Relaxed structures from a DFT study of these cases:
- a 2-atom Ru cluster on Mo(110), with half a layer of O in threefold hollows (2×1)
- a single Ru adatom on Mo(110), with half a layer of O in threefold hollows (2×1)
- a 3-atom Ru cluster on Mo(110), with half a layer of O in threefold hollows (2×1)

They can include metastable forms and reference structures, such as a clean host or a free molecule. Learned potentials proposed many of the starting structures, and made any amorphous part.

A slab (Mo64O8Ru), relaxed in r2SCAN+rVV10 with the first 32 atoms held:
73
Lattice="10.8912 0 0 -3.6304 10.2683 0 0 0 26.3" pbc="T T F"
Mo 0.908 1.284 2
Mo 3.63 1.284 2
Mo 6.353 1.284 2
Mo 9.076 1.284 2
Mo 0 3.851 2
Mo 2.723 3.851 2
Mo 5.446 3.851 2
Mo 8.168 3.851 2
Mo -0.908 6.418 2
Mo 1.815 6.418 2
Mo 4.538 6.418 2
Mo 7.261 6.418 2
Mo -1.815 8.985 2
Mo 0.908 8.985 2
Mo 3.63 8.985 2
Mo 6.353 8.985 2
Mo 0 0 4.223
Mo 2.723 0 4.223
Mo 5.446 0 4.223
Mo 8.168 0 4.223
Mo -0.908 2.567 4.223
Mo 1.815 2.567 4.223
Mo 4.538 2.567 4.223
Mo 7.261 2.567 4.223
Mo -1.815 5.134 4.223
Mo 0.908 5.134 4.223
Mo 3.63 5.134 4.223
Mo 6.353 5.134 4.223
Mo -2.723 7.701 4.223
Mo 0 7.701 4.223
Mo 2.723 7.701 4.223
Mo 5.446 7.701 4.223
Mo 9.056 1.297 6.419
Mo 8.157 3.871 6.417
Mo 1.803 6.433 6.442
Mo 7.249 6.437 6.415
Mo 0.876 8.998 6.446
Mo 6.322 8.998 6.414
Mo 0.904 1.277 6.494
Mo 3.618 1.302 6.477
Mo 6.336 1.309 6.493
Mo 2.72 3.844 6.459
Mo -0.002 3.854 6.469
Mo 5.468 3.887 6.45
Mo -0.909 6.418 6.48
Mo 4.524 6.432 6.484
Mo -1.834 8.975 6.455
Mo 3.609 9.001 6.483
Mo 10.751 0.071 8.619
Mo 9.893 2.65 8.601
Mo 3.546 5.211 8.64
Mo 8.993 5.201 8.62
Mo 2.596 7.835 8.64
Mo 8.035 7.771 8.598
Mo 5.309 0.065 8.698
Mo 7.299 2.555 8.684
Mo 4.541 2.739 8.742
Mo 0.947 5.081 8.694
Mo 6.392 5.156 8.664
Mo 0.006 7.641 8.703
Mo 5.449 7.687 8.689
Mo -0.968 10.141 8.725
Mo 4.524 10.245 8.687
Mo 1.83 2.479 8.77
O 6.788 0.935 9.831
O 0.417 3.454 9.815
O -0.504 6.011 9.811
O 4.937 6.069 9.805
O -1.471 8.516 9.826
O 4.027 8.623 9.823
O 1.194 0.8 9.884
O 6.023 3.601 9.859
Ru 3.681 1.486 10.373

A slab (Mo64O8Ru), relaxed in RPBE with the first 32 atoms held:
73
Lattice="10.8912 0 0 -3.6304 10.2683 0 0 0 26.3" pbc="T T F"
Mo 0.908 1.284 2
Mo 3.63 1.284 2
Mo 6.353 1.284 2
Mo 9.076 1.284 2
Mo 0 3.851 2
Mo 2.723 3.851 2
Mo 5.446 3.851 2
Mo 8.168 3.851 2
Mo -0.908 6.418 2
Mo 1.815 6.418 2
Mo 4.538 6.418 2
Mo 7.261 6.418 2
Mo -1.815 8.985 2
Mo 0.908 8.985 2
Mo 3.63 8.985 2
Mo 6.353 8.985 2
Mo 0 0 4.223
Mo 2.723 0 4.223
Mo 5.446 0 4.223
Mo 8.168 0 4.223
Mo -0.908 2.567 4.223
Mo 1.815 2.567 4.223
Mo 4.538 2.567 4.223
Mo 7.261 2.567 4.223
Mo -1.815 5.134 4.223
Mo 0.908 5.134 4.223
Mo 3.63 5.134 4.223
Mo 6.353 5.134 4.223
Mo -2.723 7.701 4.223
Mo 0 7.701 4.223
Mo 2.723 7.701 4.223
Mo 5.446 7.701 4.223
Mo 6.32 8.997 6.447
Mo 0.904 1.279 6.537
Mo 3.617 1.302 6.535
Mo 6.336 1.307 6.539
Mo 9.052 1.298 6.456
Mo 2.717 3.844 6.504
Mo -0.001 3.852 6.514
Mo 5.463 3.88 6.495
Mo 8.154 3.871 6.455
Mo -0.909 6.418 6.522
Mo 1.798 6.433 6.482
Mo 4.523 6.429 6.526
Mo 7.245 6.436 6.452
Mo -1.832 8.976 6.497
Mo 0.873 9 6.493
Mo 3.607 8.999 6.525
Mo 10.744 0.075 8.685
Mo 9.893 2.661 8.677
Mo 3.539 5.218 8.715
Mo 6.38 5.152 8.739
Mo 8.989 5.209 8.691
Mo 2.591 7.83 8.713
Mo 8.033 7.781 8.67
Mo 5.313 0.078 8.79
Mo 7.293 2.563 8.76
Mo 4.53 2.731 8.83
Mo 0.935 5.084 8.773
Mo -0.006 7.651 8.781
Mo 5.435 7.687 8.763
Mo -0.974 10.162 8.814
Mo 4.516 10.248 8.761
Mo 1.825 2.488 8.855
O 0.413 3.46 9.939
O -0.505 6.016 9.922
O 4.939 6.068 9.917
O -1.479 8.519 9.941
O 4.024 8.623 9.934
O 1.164 0.795 9.991
O 6.808 0.942 9.952
O 6.034 3.605 9.977
Ru 3.7 1.483 10.519

A slab (Mo64O8Ru), relaxed in PBEsol with the first 32 atoms held:
73
Lattice="10.8912 0 0 -3.6304 10.2683 0 0 0 26.3" pbc="T T F"
Mo 0.908 1.284 2
Mo 3.63 1.284 2
Mo 6.353 1.284 2
Mo 9.076 1.284 2
Mo 0 3.851 2
Mo 2.723 3.851 2
Mo 5.446 3.851 2
Mo 8.168 3.851 2
Mo -0.908 6.418 2
Mo 1.815 6.418 2
Mo 4.538 6.418 2
Mo 7.261 6.418 2
Mo -1.815 8.985 2
Mo 0.908 8.985 2
Mo 3.63 8.985 2
Mo 6.353 8.985 2
Mo 0 0 4.223
Mo 2.723 0 4.223
Mo 5.446 0 4.223
Mo 8.168 0 4.223
Mo -0.908 2.567 4.223
Mo 1.815 2.567 4.223
Mo 4.538 2.567 4.223
Mo 7.261 2.567 4.223
Mo -1.815 5.134 4.223
Mo 0.908 5.134 4.223
Mo 3.63 5.134 4.223
Mo 6.353 5.134 4.223
Mo -2.723 7.701 4.223
Mo 0 7.701 4.223
Mo 2.723 7.701 4.223
Mo 5.446 7.701 4.223
Mo 9.053 1.298 6.399
Mo 2.723 3.844 6.441
Mo -0.002 3.852 6.444
Mo 5.466 3.892 6.425
Mo 8.157 3.872 6.397
Mo 1.801 6.432 6.422
Mo 7.247 6.438 6.394
Mo -1.837 8.972 6.431
Mo 0.874 9 6.426
Mo 6.321 9.002 6.397
Mo 0.902 1.276 6.473
Mo 3.614 1.306 6.455
Mo 6.333 1.312 6.468
Mo -0.912 6.418 6.455
Mo 4.52 6.438 6.461
Mo 3.605 9.004 6.457
Mo 5.293 0.087 8.648
Mo 10.745 0.08 8.582
Mo 7.294 2.564 8.638
Mo 9.899 2.651 8.56
Mo 0.938 5.081 8.643
Mo 3.553 5.23 8.602
Mo 6.383 5.172 8.617
Mo 8.999 5.205 8.578
Mo 5.435 7.698 8.643
Mo 2.598 7.845 8.599
Mo 8.033 7.767 8.558
Mo 4.504 10.252 8.641
Mo 1.833 2.474 8.738
Mo 4.563 2.79 8.696
Mo -0.006 7.637 8.656
Mo -1.002 10.114 8.672
O 1.218 0.793 9.848
O 6.784 0.94 9.779
O 0.427 3.446 9.766
O 6.043 3.613 9.82
O -0.489 6.003 9.765
O 4.952 6.077 9.765
O -1.469 8.493 9.789
O 4.028 8.627 9.779
Ru 3.663 1.482 10.28

A slab (Mo64O8Ru2), relaxed in r2SCAN+rVV10 with the first 32 atoms held:
74
Lattice="10.8912 0 0 -3.6304 10.2683 0 0 0 26.3" pbc="T T F"
Mo 0.908 1.284 2
Mo 3.63 1.284 2
Mo 6.353 1.284 2
Mo 9.076 1.284 2
Mo 0 3.851 2
Mo 2.723 3.851 2
Mo 5.446 3.851 2
Mo 8.168 3.851 2
Mo -0.908 6.418 2
Mo 1.815 6.418 2
Mo 4.538 6.418 2
Mo 7.261 6.418 2
Mo -1.815 8.985 2
Mo 0.908 8.985 2
Mo 3.63 8.985 2
Mo 6.353 8.985 2
Mo 0 0 4.223
Mo 2.723 0 4.223
Mo 5.446 0 4.223
Mo 8.168 0 4.223
Mo -0.908 2.567 4.223
Mo 1.815 2.567 4.223
Mo 4.538 2.567 4.223
Mo 7.261 2.567 4.223
Mo -1.815 5.134 4.223
Mo 0.908 5.134 4.223
Mo 3.63 5.134 4.223
Mo 6.353 5.134 4.223
Mo -2.723 7.701 4.223
Mo 0 7.701 4.223
Mo 2.723 7.701 4.223
Mo 5.446 7.701 4.223
Mo 3.634 1.287 6.396
Mo 2.72 3.847 6.396
Mo 1.81 6.415 6.406
Mo 0.913 8.987 6.406
Mo 0.928 1.308 6.457
Mo 6.354 1.273 6.485
Mo 9.08 1.279 6.462
Mo 5.425 3.826 6.457
Mo -0.001 3.861 6.484
Mo 8.165 3.855 6.461
Mo -0.903 6.434 6.485
Mo 4.521 6.39 6.465
Mo 7.253 6.414 6.485
Mo -1.798 9.012 6.465
Mo 3.626 8.969 6.485
Mo 6.361 8.988 6.485
Mo 1.872 2.529 8.639
Mo 4.481 2.605 8.64
Mo 3.565 5.174 8.633
Mo -0.843 10.229 8.633
Mo -0.022 0.089 8.727
Mo 5.408 0.058 8.662
Mo 7.325 2.518 8.655
Mo 9.919 2.616 8.655
Mo 6.375 5.044 8.727
Mo 0.945 5.075 8.662
Mo 9.021 5.226 8.723
Mo 0.051 7.651 8.653
Mo 2.672 7.751 8.653
Mo 4.592 10.175 8.723
Mo 5.466 7.641 8.754
Mo -2.744 7.762 8.755
O 1.462 0.955 9.819
O 5.913 1.685 9.801
O 0.44 3.448 9.801
O 4.89 4.179 9.819
O -0.398 6.028 9.848
O 3.981 6.759 9.832
O -1.258 8.644 9.832
O 3.119 9.374 9.849
Ru 7.226 6.334 10.461
Ru 6.384 9.073 10.463

A slab (Mo64O8Ru2), relaxed in RPBE with the first 32 atoms held:
74
Lattice="10.8912 0 0 -3.6304 10.2683 0 0 0 26.3" pbc="T T F"
Mo 0.908 1.284 2
Mo 3.63 1.284 2
Mo 6.353 1.284 2
Mo 9.076 1.284 2
Mo 0 3.851 2
Mo 2.723 3.851 2
Mo 5.446 3.851 2
Mo 8.168 3.851 2
Mo -0.908 6.418 2
Mo 1.815 6.418 2
Mo 4.538 6.418 2
Mo 7.261 6.418 2
Mo -1.815 8.985 2
Mo 0.908 8.985 2
Mo 3.63 8.985 2
Mo 6.353 8.985 2
Mo 0 0 4.223
Mo 2.723 0 4.223
Mo 5.446 0 4.223
Mo 8.168 0 4.223
Mo -0.908 2.567 4.223
Mo 1.815 2.567 4.223
Mo 4.538 2.567 4.223
Mo 7.261 2.567 4.223
Mo -1.815 5.134 4.223
Mo 0.908 5.134 4.223
Mo 3.63 5.134 4.223
Mo 6.353 5.134 4.223
Mo -2.723 7.701 4.223
Mo 0 7.701 4.223
Mo 2.723 7.701 4.223
Mo 5.446 7.701 4.223
Mo 3.633 1.286 6.431
Mo 2.72 3.847 6.431
Mo 1.81 6.415 6.442
Mo 0.913 8.987 6.442
Mo 0.927 1.303 6.501
Mo 6.353 1.275 6.527
Mo 9.081 1.279 6.504
Mo 5.426 3.831 6.501
Mo 0 3.859 6.527
Mo 8.163 3.855 6.504
Mo -0.904 6.431 6.529
Mo 4.523 6.394 6.509
Mo 7.254 6.413 6.538
Mo -1.8 9.008 6.508
Mo 3.627 8.971 6.529
Mo 6.36 8.989 6.538
Mo 5.41 0.057 8.733
Mo 1.868 2.526 8.71
Mo 7.324 2.513 8.73
Mo 4.485 2.608 8.709
Mo 9.92 2.62 8.73
Mo 0.944 5.076 8.733
Mo 3.568 5.174 8.704
Mo 0.05 7.651 8.723
Mo 2.673 7.751 8.723
Mo -0.845 10.228 8.704
Mo -0.021 0.084 8.816
Mo 6.375 5.049 8.816
Mo 9.027 5.224 8.808
Mo 5.463 7.631 8.847
Mo -2.74 7.771 8.848
Mo 4.587 10.178 8.808
O 1.479 0.959 9.931
O 5.901 1.687 9.91
O 0.452 3.447 9.91
O 4.875 4.175 9.931
O 3.955 6.754 9.948
O -1.232 8.648 9.947
O -0.381 6.027 9.96
O 3.104 9.374 9.96
Ru 7.243 6.319 10.593
Ru 6.368 9.086 10.593

A slab (Mo64O8Ru2), relaxed in PBEsol with the first 32 atoms held:
74
Lattice="10.8912 0 0 -3.6304 10.2683 0 0 0 26.3" pbc="T T F"
Mo 0.908 1.284 2
Mo 3.63 1.284 2
Mo 6.353 1.284 2
Mo 9.076 1.284 2
Mo 0 3.851 2
Mo 2.723 3.851 2
Mo 5.446 3.851 2
Mo 8.168 3.851 2
Mo -0.908 6.418 2
Mo 1.815 6.418 2
Mo 4.538 6.418 2
Mo 7.261 6.418 2
Mo -1.815 8.985 2
Mo 0.908 8.985 2
Mo 3.63 8.985 2
Mo 6.353 8.985 2
Mo 0 0 4.223
Mo 2.723 0 4.223
Mo 5.446 0 4.223
Mo 8.168 0 4.223
Mo -0.908 2.567 4.223
Mo 1.815 2.567 4.223
Mo 4.538 2.567 4.223
Mo 7.261 2.567 4.223
Mo -1.815 5.134 4.223
Mo 0.908 5.134 4.223
Mo 3.63 5.134 4.223
Mo 6.353 5.134 4.223
Mo -2.723 7.701 4.223
Mo 0 7.701 4.223
Mo 2.723 7.701 4.223
Mo 5.446 7.701 4.223
Mo 0.927 1.311 6.435
Mo 3.636 1.287 6.375
Mo 9.083 1.278 6.444
Mo 2.717 3.847 6.375
Mo 5.427 3.823 6.435
Mo 8.162 3.857 6.443
Mo 1.808 6.415 6.386
Mo 4.522 6.386 6.439
Mo -1.798 9.016 6.439
Mo 0.915 8.988 6.386
Mo 6.359 1.27 6.461
Mo -0.005 3.864 6.461
Mo -0.905 6.437 6.459
Mo 7.252 6.413 6.465
Mo 3.628 8.966 6.459
Mo 6.362 8.989 6.465
Mo 5.422 0.051 8.62
Mo 1.865 2.539 8.597
Mo 7.32 2.503 8.611
Mo 4.488 2.594 8.597
Mo 9.923 2.631 8.612
Mo 0.931 5.082 8.62
Mo 3.569 5.161 8.589
Mo 0.042 7.656 8.611
Mo 2.68 7.745 8.611
Mo -0.846 10.24 8.589
Mo -0.005 0.117 8.69
Mo 6.359 5.017 8.69
Mo 9.018 5.242 8.678
Mo 5.455 7.601 8.701
Mo -2.732 7.801 8.701
Mo 4.595 10.159 8.678
O 1.472 0.966 9.778
O 5.904 1.679 9.757
O 0.449 3.454 9.758
O 4.881 4.167 9.778
O -0.401 6.034 9.802
O 3.971 6.746 9.787
O -1.248 8.656 9.788
O 3.123 9.367 9.802
Ru 7.218 6.35 10.386
Ru 6.392 9.057 10.387

A slab (Mo64O8Ru3), relaxed in r2SCAN+rVV10 with the first 32 atoms held:
75
Lattice="10.8912 0 0 -3.6304 10.2683 0 0 0 26.3" pbc="T T F"
Mo 0.908 1.284 2
Mo 3.63 1.284 2
Mo 6.353 1.284 2
Mo 9.076 1.284 2
Mo 0 3.851 2
Mo 2.723 3.851 2
Mo 5.446 3.851 2
Mo 8.168 3.851 2
Mo -0.908 6.418 2
Mo 1.815 6.418 2
Mo 4.538 6.418 2
Mo 7.261 6.418 2
Mo -1.815 8.985 2
Mo 0.908 8.985 2
Mo 3.63 8.985 2
Mo 6.353 8.985 2
Mo 0 0 4.223
Mo 2.723 0 4.223
Mo 5.446 0 4.223
Mo 8.168 0 4.223
Mo -0.908 2.567 4.223
Mo 1.815 2.567 4.223
Mo 4.538 2.567 4.223
Mo 7.261 2.567 4.223
Mo -1.815 5.134 4.223
Mo 0.908 5.134 4.223
Mo 3.63 5.134 4.223
Mo 6.353 5.134 4.223
Mo -2.723 7.701 4.223
Mo 0 7.701 4.223
Mo 2.723 7.701 4.223
Mo 5.446 7.701 4.223
Mo 3.626 1.284 6.389
Mo 2.723 3.85 6.397
Mo 1.819 6.418 6.389
Mo 0.907 8.985 6.384
Mo 0.904 1.306 6.49
Mo 6.339 1.253 6.458
Mo 9.069 1.282 6.497
Mo 5.436 3.821 6.458
Mo 0.01 3.88 6.458
Mo 8.168 3.85 6.498
Mo -0.893 6.448 6.458
Mo 4.541 6.394 6.49
Mo 7.267 6.419 6.498
Mo -1.805 9.013 6.46
Mo 3.62 8.956 6.46
Mo 6.353 8.985 6.483
Mo 5.386 0.03 8.621
Mo 1.856 2.511 8.642
Mo 4.484 2.606 8.624
Mo 0.962 5.095 8.624
Mo 3.59 5.19 8.642
Mo 0.06 7.671 8.621
Mo 2.679 7.741 8.632
Mo -0.864 10.228 8.632
Mo 10.85 0.067 8.729
Mo 7.255 2.474 8.748
Mo -1.809 5.228 8.748
Mo 5.488 7.636 8.729
Mo -2.746 7.786 8.749
Mo -0.925 2.657 8.763
Mo 6.371 5.046 8.765
Mo 4.56 10.186 8.751
O 1.421 0.894 9.839
O 5.769 1.606 9.825
O 0.574 3.513 9.839
O 4.872 4.188 9.839
O -0.323 6.096 9.825
O 4.026 6.808 9.839
O -1.258 8.652 9.825
O 3.073 9.317 9.825
Ru 9.085 1.197 10.491
Ru 8.171 3.847 10.462
Ru 7.255 6.501 10.491

A slab (Mo64O8Ru3), relaxed in RPBE with the first 32 atoms held:
75
Lattice="10.8912 0 0 -3.6304 10.2683 0 0 0 26.3" pbc="T T F"
Mo 0.908 1.284 2
Mo 3.63 1.284 2
Mo 6.353 1.284 2
Mo 9.076 1.284 2
Mo 0 3.851 2
Mo 2.723 3.851 2
Mo 5.446 3.851 2
Mo 8.168 3.851 2
Mo -0.908 6.418 2
Mo 1.815 6.418 2
Mo 4.538 6.418 2
Mo 7.261 6.418 2
Mo -1.815 8.985 2
Mo 0.908 8.985 2
Mo 3.63 8.985 2
Mo 6.353 8.985 2
Mo 0 0 4.223
Mo 2.723 0 4.223
Mo 5.446 0 4.223
Mo 8.168 0 4.223
Mo -0.908 2.567 4.223
Mo 1.815 2.567 4.223
Mo 4.538 2.567 4.223
Mo 7.261 2.567 4.223
Mo -1.815 5.134 4.223
Mo 0.908 5.134 4.223
Mo 3.63 5.134 4.223
Mo 6.353 5.134 4.223
Mo -2.723 7.701 4.223
Mo 0 7.701 4.223
Mo 2.723 7.701 4.223
Mo 5.446 7.701 4.223
Mo 3.626 1.283 6.425
Mo 2.723 3.851 6.432
Mo 1.819 6.418 6.425
Mo 0.907 8.985 6.42
Mo 0.904 1.302 6.533
Mo 6.341 1.258 6.501
Mo 9.069 1.281 6.549
Mo 5.439 3.826 6.502
Mo 0.008 3.875 6.502
Mo -0.894 6.443 6.501
Mo 4.543 6.398 6.533
Mo 7.267 6.42 6.549
Mo -1.806 9.008 6.503
Mo 3.623 8.96 6.503
Mo 6.352 8.985 6.527
Mo 8.168 3.85 6.552
Mo 5.39 0.032 8.689
Mo 1.855 2.513 8.711
Mo 4.487 2.608 8.693
Mo 0.961 5.094 8.694
Mo 3.593 5.19 8.711
Mo 0.058 7.67 8.69
Mo 2.682 7.743 8.701
Mo -0.864 10.228 8.701
Mo 10.857 0.07 8.813
Mo 7.254 2.465 8.841
Mo -1.806 5.235 8.839
Mo 5.484 7.632 8.814
Mo -2.742 7.788 8.834
Mo 4.559 10.183 8.838
Mo -0.919 2.66 8.854
Mo 6.368 5.042 8.858
O 1.441 0.895 9.949
O 5.744 1.601 9.937
O -0.297 6.1 9.938
O 4.008 6.808 9.948
O -1.237 8.656 9.937
O 3.054 9.314 9.937
O 0.6 3.517 9.953
O 4.849 4.185 9.952
Ru 9.102 1.177 10.622
Ru 8.174 3.844 10.59
Ru 7.249 6.515 10.62

A slab (Mo64O8Ru3), relaxed in PBEsol with the first 32 atoms held:
75
Lattice="10.8912 0 0 -3.6304 10.2683 0 0 0 26.3" pbc="T T F"
Mo 0.908 1.284 2
Mo 3.63 1.284 2
Mo 6.353 1.284 2
Mo 9.076 1.284 2
Mo 0 3.851 2
Mo 2.723 3.851 2
Mo 5.446 3.851 2
Mo 8.168 3.851 2
Mo -0.908 6.418 2
Mo 1.815 6.418 2
Mo 4.538 6.418 2
Mo 7.261 6.418 2
Mo -1.815 8.985 2
Mo 0.908 8.985 2
Mo 3.63 8.985 2
Mo 6.353 8.985 2
Mo 0 0 4.223
Mo 2.723 0 4.223
Mo 5.446 0 4.223
Mo 8.168 0 4.223
Mo -0.908 2.567 4.223
Mo 1.815 2.567 4.223
Mo 4.538 2.567 4.223
Mo 7.261 2.567 4.223
Mo -1.815 5.134 4.223
Mo 0.908 5.134 4.223
Mo 3.63 5.134 4.223
Mo 6.353 5.134 4.223
Mo -2.723 7.701 4.223
Mo 0 7.701 4.223
Mo 2.723 7.701 4.223
Mo 5.446 7.701 4.223
Mo 6.34 1.248 6.433
Mo 3.624 1.282 6.369
Mo 5.439 3.816 6.432
Mo 0.007 3.885 6.433
Mo 2.723 3.851 6.377
Mo 1.822 6.419 6.369
Mo -0.894 6.454 6.433
Mo -1.808 9.018 6.436
Mo 0.908 8.985 6.364
Mo 3.624 8.953 6.437
Mo 0.899 1.311 6.465
Mo 9.068 1.283 6.478
Mo 8.169 3.851 6.48
Mo 4.546 6.391 6.465
Mo 7.27 6.418 6.478
Mo 6.354 8.984 6.466
Mo 5.391 0.014 8.578
Mo 1.845 2.521 8.6
Mo 4.489 2.592 8.582
Mo 0.957 5.109 8.582
Mo 3.6 5.179 8.6
Mo 0.055 7.688 8.578
Mo 2.69 7.725 8.592
Mo -0.874 10.246 8.591
Mo 10.849 0.09 8.687
Mo 7.241 2.424 8.702
Mo -0.916 2.699 8.718
Mo 6.362 5 8.717
Mo -1.796 5.278 8.704
Mo 5.489 7.608 8.687
Mo -2.729 7.829 8.708
Mo 4.545 10.14 8.707
O 1.419 0.906 9.795
O 5.757 1.588 9.785
O 0.58 3.53 9.796
O 4.865 4.172 9.796
O -0.311 6.114 9.785
O 4.027 6.794 9.795
O -1.248 8.669 9.786
O 3.063 9.301 9.786
Ru 9.063 1.218 10.404
Ru 8.169 3.851 10.382
Ru 7.276 6.481 10.404
